Relaxed structures from a DFT study of Sb on Si's site at the perfect screw dislocation in Si (Fd-3m)

They can include metastable forms and reference structures, such as a clean host or a free molecule. Learned potentials proposed many of the starting structures, and made any amorphous part.

The defect in the dipole's cell (SbSi575, charge +1), relaxed in r2SCAN:
576
Lattice="20.3435 -18.8596 1.9249 19.8426 18.8596 -1.9245 0 0 15.3992" pbc="T T T"
Si 28.893 9.819 -0.958
Si 13.286 8.965 -0.687
Si 26.657 9.083 -0.735
Si 13.279 6.61 -0.624
Si 15.505 9.772 -0.55
Si 24.412 13.012 -0.575
Si 17.761 5.879 -0.46
Si 24.431 5.962 -0.545
Si 19.978 6.687 -0.451
Si 19.972 9.044 -0.492
Si 22.193 9.851 -0.536
Si 15.506 12.13 -0.518
Si 22.188 12.209 -0.484
Si 17.723 12.934 -0.443
Si 17.786 3.525 -0.321
Si 17.704 15.288 -0.312
Si 19.914 16.106 -0.291
Si 13.565 -0.453 0.049
Si 15.729 0.365 -0.029
Si 39.066 0.387 0.009
Si 19.853 18.457 -0.045
Si 5.596 0.442 0.081
Si 28.823 0.539 0.279
Si 24.64 -3.509 0.392
Si 13.502 -2.811 0.36
Si 5.486 2.786 0.359
Si 34.531 3.47 0.387
Si 26.875 -2.732 0.535
Si 32.314 2.647 0.506
Si 11.317 -3.701 0.643
Si 7.718 3.509 0.609
Si 11.307 -6.02 0.717
Si 7.711 5.883 0.705
Si 29.15 -6.677 0.842
Si 30.029 6.686 0.843
Si 30.027 9.042 0.92
Si 9.055 -6.682 1.043
Si 9.928 9.014 0.974
Si 9.926 6.65 1.052
Si 31.364 -5.906 1.188
Si 27.798 3.722 1.239
Si 27.776 6.038 1.17
Si 12.163 9.758 1.194
Si 25.546 9.854 1.239
Si 31.361 -3.532 1.281
Si 14.408 5.845 1.348
Si 25.545 12.218 1.301
Si 6.763 -2.663 1.378
Si 12.202 2.678 1.351
Si 16.63 6.647 1.44
Si 23.317 6.72 1.403
Si 16.626 9.003 1.391
Si 23.316 9.076 1.372
Si 18.846 9.808 1.433
Si 14.383 12.911 1.395
Si 4.545 -3.485 1.5
Si 33.591 -2.805 1.531
Si 25.564 3.008 1.508
Si 14.422 3.487 1.493
Si 21.1 5.912 1.482
Si 18.839 12.163 1.476
Si 21.056 12.971 1.465
Si 10.283 -0.549 1.602
Si 18.906 2.737 1.638
Si 21.115 3.555 1.615
Si 21.029 15.324 1.605
Si 33.486 -0.461 1.807
Si 23.132 -0.463 1.922
Si 2.199 0.417 1.907
Si 12.402 0.354 1.883
Si 18.977 0.387 1.906
Si 35.708 0.36 1.909
Sb 25.476 0.452 1.861
Si 16.772 -0.432 1.956
Si 6.676 -0.338 2.028
Si 19.16 -16.121 2.18
Si 21.371 -15.305 2.202
Si 21.253 -3.565 2.212
Si 16.828 -2.785 2.188
Si 21.348 -12.951 2.333
Si 19.078 -6.711 2.339
Si 14.616 -3.589 2.291
Si 23.469 -2.776 2.262
Si 35.659 2.703 2.263
Si 4.362 3.575 2.285
Si 16.882 -12.223 2.372
Si 23.567 -12.149 2.409
Si 16.872 -9.866 2.423
Si 23.566 -9.791 2.442
Si 19.093 -9.065 2.382
Si 14.632 -5.943 2.42
Si 21.296 -5.914 2.352
Si 14.659 -13.027 2.461
Si 25.792 -6.631 2.517
Si 10.153 -2.772 2.511
Si 12.419 -9.085 2.621
Si 25.786 -8.987 2.58
Si 12.417 -6.738 2.63
Si 28.055 -3.505 2.593
Si 31.161 3.481 2.552
Si 28.031 -5.874 2.705
Si 8.813 2.868 2.655
Si 31.154 5.848 2.693
Si 28.847 0.561 2.815
Si 8.709 0.563 2.931
Si 28.895 9.834 2.9
Si 7.935 -5.864 3.035
Si 11.059 5.849 3.045
Si 32.512 -6.751 3.111
Si 28.911 2.87 3.091
Si 26.663 9.084 3.145
Si 7.946 -3.496 3.154
Si 30.262 -2.778 3.229
Si 11.06 3.483 3.184
Si 13.283 6.635 3.232
Si 26.663 6.727 3.16
Si 13.279 8.997 3.169
Si 24.431 5.968 3.336
Si 15.505 9.781 3.3
Si 22.19 9.844 3.314
Si 15.499 12.137 3.332
Si 24.409 13.002 3.265
Si 34.717 -3.593 3.45
Si 17.754 5.871 3.388
Si 19.973 6.681 3.398
Si 19.97 9.037 3.356
Si 22.187 12.2 3.363
Si 17.718 12.941 3.409
Si 3.395 -2.717 3.482
Si 15.56 2.698 3.475
Si 17.775 3.514 3.527
Si 24.436 3.619 3.478
Si 17.695 15.297 3.542
Si 36.928 -2.786 3.553
Si 22.235 2.775 3.558
Si 19.906 16.109 3.564
Si 3.242 -0.377 3.821
Si 36.879 -0.433 3.784
Si 15.599 0.356 3.831
Si 39.085 0.385 3.834
Si 19.834 18.459 3.83
Si 13.375 -0.46 3.931
Si 20.068 -0.406 3.872
Si 26.901 -0.385 3.869
Si 5.407 0.437 3.899
Si 22.249 0.425 3.866
Si 32.52 0.357 3.857
Si 22.496 -16.093 4.101
Si 18.034 -15.345 4.138
Si 17.944 -3.573 4.129
Si 20.155 -2.759 4.111
Si 30.411 -0.56 4.142
Si 13.488 -2.803 4.209
Si 5.473 2.795 4.21
Si 34.523 3.488 4.25
Si 18.008 -12.989 4.276
Si 24.688 -12.931 4.336
Si 20.228 -12.182 4.268
Si 20.219 -9.825 4.309
Si 15.752 -6.729 4.333
Si 22.435 -6.663 4.303
Si 17.97 -5.928 4.259
Si 24.636 -3.496 4.26
Si 13.542 -12.243 4.433
Si 15.757 -9.086 4.364
Si 22.443 -9.022 4.353
Si 24.661 -5.859 4.399
Si 26.878 -2.723 4.397
Si 32.302 2.679 4.389
Si 26.911 -12.152 4.508
Si 13.539 -9.889 4.5
Si 26.912 -9.797 4.522
Si 11.256 -3.525 4.458
Si 7.657 3.685 4.495
Si 11.266 -5.899 4.554
Si 7.67 6.004 4.571
Si 29.152 -6.691 4.699
Si 30.022 6.654 4.685
Si 29.141 -9.049 4.769
Si 9.931 9.023 4.825
Si 30.02 9.018 4.763
Si 9.051 -6.663 4.902
Si 9.923 6.665 4.897
Si 31.404 -6.027 5.022
Si 27.806 5.891 5.034
Si 31.42 -3.709 5.098
Si 27.816 3.517 5.135
Si 12.16 9.774 5.072
Si 25.53 9.878 5.09
Si 6.773 -2.695 5.199
Si 12.212 2.648 5.228
Si 14.408 5.832 5.195
Si 16.627 9.001 5.239
Si 23.309 9.081 5.228
Si 25.531 12.231 5.155
Si 4.551 -3.501 5.338
Si 14.431 3.47 5.348
Si 21.093 5.912 5.332
Si 16.63 6.642 5.291
Si 23.306 6.728 5.266
Si 18.848 9.807 5.281
Si 18.844 12.164 5.322
Si 14.385 12.912 5.255
Si 21.063 12.974 5.313
Si 33.603 -2.813 5.38
Si 25.585 2.796 5.38
Si 8.69 0.532 5.452
Si 18.901 2.737 5.485
Si 21.113 3.555 5.465
Si 21.04 15.33 5.45
Si 33.674 -0.455 5.693
Si 6.571 -0.371 5.732
Si 18.947 0.387 5.743
Si 25.684 0.452 5.698
Si 16.763 -0.437 5.763
Si 23.461 -0.383 5.766
Si 2.197 0.415 5.806
Si 35.837 0.361 5.769
Si 12.298 0.324 5.878
Si 19.167 -16.125 6.024
Si 21.378 -15.315 6.048
Si 16.819 -2.786 6.029
Si 14.61 -3.596 6.136
Si 21.284 -3.535 6.068
Si 23.501 -2.724 6.126
Si 35.678 2.701 6.105
Si 4.358 3.573 6.141
Si 21.354 -12.959 6.181
Si 16.884 -12.213 6.225
Si 19.099 -9.053 6.234
Si 19.09 -6.697 6.193
Si 21.311 -5.891 6.204
Si 14.663 -13.015 6.323
Si 23.573 -12.157 6.259
Si 16.877 -9.856 6.276
Si 23.565 -9.802 6.292
Si 14.629 -5.95 6.261
Si 12.408 -9.09 6.443
Si 25.792 -9.022 6.424
Si 12.407 -6.732 6.431
Si 25.787 -6.66 6.364
Si 28.024 -3.529 6.436
Si 8.821 2.754 6.362
Si 31.127 3.482 6.433
Si 10.163 -2.882 6.504
Si 28.016 -5.89 6.558
Si 31.137 5.852 6.552
Si 30.367 -0.585 6.663
Si 28.891 9.816 6.743
Si 10.264 -0.577 6.781
Si 7.918 -5.86 6.894
Si 30.268 -2.892 6.939
Si 11.042 5.844 6.887
Si 32.507 -6.731 7.01
Si 7.915 -3.495 7.033
Si 11.028 3.477 7.006
Si 26.653 6.729 6.959
Si 13.286 8.964 7.013
Si 26.656 9.078 6.966
Si 28.92 2.757 7.078
Si 13.279 6.609 7.076
Si 15.504 9.772 7.149
Si 24.412 13.012 7.126
Si 17.761 5.878 7.241
Si 24.438 5.933 7.168
Si 19.972 9.042 7.208
Si 22.191 9.853 7.168
Si 15.506 12.13 7.182
Si 22.187 12.21 7.218
Si 34.713 -3.594 7.306
Si 3.415 -2.719 7.324
Si 15.578 2.706 7.334
Si 24.446 3.577 7.297
Si 19.978 6.685 7.252
Si 17.723 12.934 7.257
Si 36.922 -2.784 7.414
Si 22.236 2.767 7.402
Si 17.788 3.524 7.381
Si 17.704 15.288 7.387
Si 19.914 16.106 7.408
Si 32.401 0.322 7.562
Si 22.283 0.415 7.637
Si 3.373 -0.376 7.679
Si 20.076 -0.405 7.686
Si 26.67 -0.377 7.727
Si 36.879 -0.434 7.683
Si 15.726 0.365 7.676
Si 39.066 0.387 7.709
Si 19.854 18.458 7.654
Si 13.563 -0.453 7.751
Si 5.597 0.442 7.78
Si 22.49 -16.091 7.962
Si 18.044 -15.338 7.983
Si 17.938 -3.567 7.974
Si 20.15 -2.755 7.954
Si 28.789 0.532 7.985
Si 18.014 -12.985 8.123
Si 20.232 -12.18 8.113
Si 17.964 -5.923 8.107
Si 24.645 -3.511 8.104
Si 13.501 -2.812 8.06
Si 5.486 2.786 8.058
Si 34.529 3.471 8.087
Si 24.69 -12.931 8.196
Si 20.222 -9.825 8.157
Si 15.752 -9.083 8.215
Si 22.443 -9.022 8.2
Si 15.744 -6.726 8.184
Si 22.436 -6.666 8.152
Si 24.659 -5.869 8.246
Si 26.866 -2.704 8.249
Si 32.311 2.647 8.208
Si 13.527 -12.23 8.286
Si 13.524 -9.866 8.348
Si 11.316 -3.702 8.343
Si 7.718 3.508 8.308
Si 26.905 -12.132 8.406
Si 26.909 -9.782 8.4
Si 11.306 -6.021 8.418
Si 7.711 5.882 8.405
Si 29.15 -6.683 8.549
Si 30.016 6.671 8.543
Si 29.146 -9.044 8.623
Si 30.022 9.03 8.619
Si 9.055 -6.685 8.743
Si 9.929 9.01 8.674
Si 9.926 6.648 8.752
Si 31.363 -5.907 8.889
Si 27.752 3.688 8.942
Si 27.765 6.007 8.869
Si 12.163 9.758 8.894
Si 25.546 9.852 8.939
Si 31.36 -3.532 8.986
Si 14.408 5.846 9.047
Si 25.545 12.216 9
Si 6.763 -2.663 9.078
Si 12.201 2.678 9.05
Si 16.63 6.647 9.14
Si 23.322 6.712 9.103
Si 16.625 9.003 9.091
Si 23.318 9.07 9.072
Si 18.845 9.808 9.133
Si 14.383 12.911 9.095
Si 4.545 -3.485 9.2
Si 33.589 -2.804 9.232
Si 25.567 2.797 9.225
Si 14.422 3.488 9.193
Si 21.103 5.906 9.182
Si 18.839 12.163 9.176
Si 21.055 12.973 9.165
Si 10.281 -0.55 9.302
Si 18.913 2.736 9.338
Si 21.124 3.549 9.315
Si 21.029 15.326 9.305
Si 33.481 -0.46 9.508
Si 25.494 0.439 9.543
Si 23.333 -0.385 9.618
Si 2.2 0.417 9.606
Si 12.398 0.354 9.583
Si 18.985 0.386 9.605
Si 35.705 0.36 9.608
Si 16.777 -0.432 9.655
Si 6.675 -0.338 9.728
Si 19.16 -16.121 9.879
Si 21.37 -15.306 9.901
Si 21.276 -3.543 9.911
Si 16.828 -2.785 9.887
Si 21.348 -12.951 10.032
Si 19.086 -6.702 10.039
Si 14.616 -3.59 9.99
Si 23.486 -2.726 9.959
Si 35.659 2.703 9.962
Si 4.362 3.575 9.985
Si 16.883 -12.221 10.071
Si 23.566 -12.149 10.109
Si 16.875 -9.863 10.123
Si 23.565 -9.792 10.142
Si 19.096 -9.059 10.081
Si 14.631 -5.945 10.12
Si 21.305 -5.897 10.051
Si 14.659 -13.026 10.161
Si 25.792 -6.632 10.217
Si 10.152 -2.773 10.21
Si 12.414 -9.09 10.321
Si 25.786 -8.987 10.28
Si 12.416 -6.742 10.329
Si 28.045 -3.503 10.289
Si 31.158 3.482 10.252
Si 28.029 -5.871 10.407
Si 8.812 2.868 10.355
Si 31.154 5.847 10.391
Si 28.81 0.561 10.505
Si 8.708 0.562 10.632
Si 28.894 9.83 10.598
Si 7.934 -5.866 10.734
Si 11.059 5.848 10.745
Si 32.513 -6.751 10.811
Si 28.911 2.867 10.778
Si 26.663 9.077 10.843
Si 7.945 -3.497 10.854
Si 30.252 -2.775 10.929
Si 11.06 3.482 10.884
Si 13.283 6.635 10.932
Si 26.662 6.72 10.853
Si 13.279 8.996 10.869
Si 24.439 5.938 11.024
Si 15.504 9.781 11
Si 22.189 9.846 11.009
Si 15.499 12.137 11.032
Si 24.409 13.002 10.964
Si 34.717 -3.593 11.149
Si 24.451 3.583 11.145
Si 17.754 5.871 11.087
Si 19.973 6.679 11.094
Si 19.97 9.036 11.055
Si 22.186 12.201 11.061
Si 17.717 12.941 11.108
Si 3.395 -2.716 11.182
Si 15.56 2.698 11.174
Si 17.775 3.514 11.223
Si 17.696 15.297 11.241
Si 36.928 -2.786 11.252
Si 22.243 2.769 11.261
Si 19.906 16.11 11.264
Si 26.775 -0.348 11.396
Si 3.242 -0.377 11.521
Si 36.881 -0.432 11.481
Si 15.597 0.356 11.526
Si 22.285 0.418 11.529
Si 39.086 0.386 11.533
Si 19.834 18.459 11.529
Si 13.373 -0.46 11.629
Si 20.096 -0.405 11.559
Si 5.407 0.437 11.599
Si 32.506 0.356 11.554
Si 22.496 -16.093 11.8
Si 18.034 -15.345 11.837
Si 17.947 -3.572 11.826
Si 20.158 -2.756 11.804
Si 30.389 -0.551 11.83
Si 24.637 -3.493 11.943
Si 13.487 -2.804 11.908
Si 5.473 2.796 11.91
Si 34.524 3.488 11.948
Si 18.008 -12.988 11.975
Si 24.688 -12.932 12.036
Si 20.228 -12.181 11.967
Si 20.22 -9.824 12.008
Si 15.753 -6.728 12.032
Si 22.437 -6.661 12
Si 17.971 -5.926 11.957
Si 13.541 -12.242 12.132
Si 15.757 -9.084 12.063
Si 22.443 -9.02 12.051
Si 24.66 -5.855 12.096
Si 26.856 -2.672 12.063
Si 32.303 2.68 12.084
Si 26.911 -12.152 12.208
Si 13.539 -9.889 12.199
Si 26.912 -9.797 12.221
Si 11.256 -3.526 12.157
Si 7.658 3.685 12.195
Si 11.265 -5.901 12.253
Si 7.67 6.004 12.27
Si 29.153 -6.694 12.393
Si 30.023 6.655 12.383
Si 29.142 -9.051 12.468
Si 9.932 9.023 12.525
Si 30.021 9.018 12.462
Si 9.05 -6.666 12.601
Si 9.923 6.665 12.597
Si 31.403 -6.025 12.721
Si 27.808 5.892 12.73
Si 31.418 -3.706 12.795
Si 27.817 3.517 12.822
Si 12.16 9.775 12.771
Si 25.531 9.878 12.785
Si 6.773 -2.695 12.898
Si 12.212 2.649 12.928
Si 14.408 5.832 12.895
Si 23.306 6.728 12.943
Si 16.627 9.001 12.939
Si 23.31 9.081 12.919
Si 25.531 12.231 12.853
Si 4.551 -3.501 13.037
Si 14.431 3.47 13.046
Si 21.093 5.912 13.03
Si 16.63 6.642 12.989
Si 18.848 9.807 12.98
Si 18.844 12.164 13.022
Si 14.385 12.912 12.954
Si 21.063 12.974 13.011
Si 33.602 -2.814 13.079
Si 25.586 2.795 13.067
Si 21.04 15.331 13.15
Si 8.69 0.533 13.152
Si 18.899 2.738 13.182
Si 21.11 3.555 13.156
Si 25.68 0.447 13.321
Si 33.675 -0.455 13.384
Si 6.571 -0.371 13.432
Si 18.948 0.386 13.42
Si 16.763 -0.437 13.454
Si 23.459 -0.384 13.456
Si 2.197 0.416 13.505
Si 35.838 0.362 13.464
Si 12.298 0.324 13.577
Si 19.168 -16.125 13.723
Si 21.379 -15.314 13.747
Si 16.819 -2.787 13.725
Si 14.61 -3.596 13.834
Si 21.282 -3.535 13.763
Si 23.499 -2.723 13.811
Si 35.68 2.701 13.803
Si 4.358 3.574 13.841
Si 21.354 -12.958 13.88
Si 16.885 -12.212 13.924
Si 19.099 -9.053 13.933
Si 19.09 -6.697 13.892
Si 21.311 -5.891 13.902
Si 14.663 -13.015 14.021
Si 23.573 -12.156 13.958
Si 16.877 -9.856 13.975
Si 23.565 -9.8 13.99
Si 14.629 -5.95 13.96
Si 12.408 -9.089 14.142
Si 25.792 -9.019 14.123
Si 12.407 -6.732 14.13
Si 25.787 -6.657 14.059
Si 28.021 -3.521 14.099
Si 8.821 2.755 14.062
Si 31.136 3.486 14.129
Si 28.016 -5.884 14.245
Si 10.163 -2.882 14.203
Si 31.14 5.856 14.25
Si 30.386 -0.584 14.349
Si 10.265 -0.577 14.481
Si 7.918 -5.86 14.592
Si 30.263 -2.889 14.636
Si 11.042 5.845 14.588
Si 32.507 -6.73 14.708
Si 7.916 -3.495 14.733
Si 11.029 3.478 14.706
Si 26.656 6.734 14.653
Si 28.927 2.765 14.766
Si 34.713 -3.594 15.004
Si 3.415 -2.719 15.024
Si 15.576 2.706 15.033
Si 24.423 3.612 14.952
Si 36.922 -2.784 15.113
Si 22.223 2.774 15.102
Si 26.763 -0.436 15.277
Si 32.412 0.322 15.258
Si 22.245 0.415 15.301
Si 3.372 -0.375 15.379
Si 20.046 -0.409 15.374
Si 36.878 -0.434 15.38
Si 20.145 -2.76 15.648
Si 22.49 -16.091 15.661
Si 18.045 -15.338 15.682
Si 17.933 -3.569 15.673
Si 18.015 -12.985 15.822
Si 20.233 -12.18 15.812
Si 22.436 -6.666 15.85
Si 17.962 -5.925 15.806
Si 24.69 -12.93 15.895
Si 20.223 -9.825 15.856
Si 15.752 -9.083 15.914
Si 22.444 -9.023 15.899
Si 15.743 -6.726 15.883
Si 24.661 -5.869 15.944
Si 13.529 -12.229 15.985
Si 13.524 -9.864 16.047
Si 26.905 -12.13 16.106
Si 26.909 -9.78 16.098
Si 29.146 -9.04 16.32
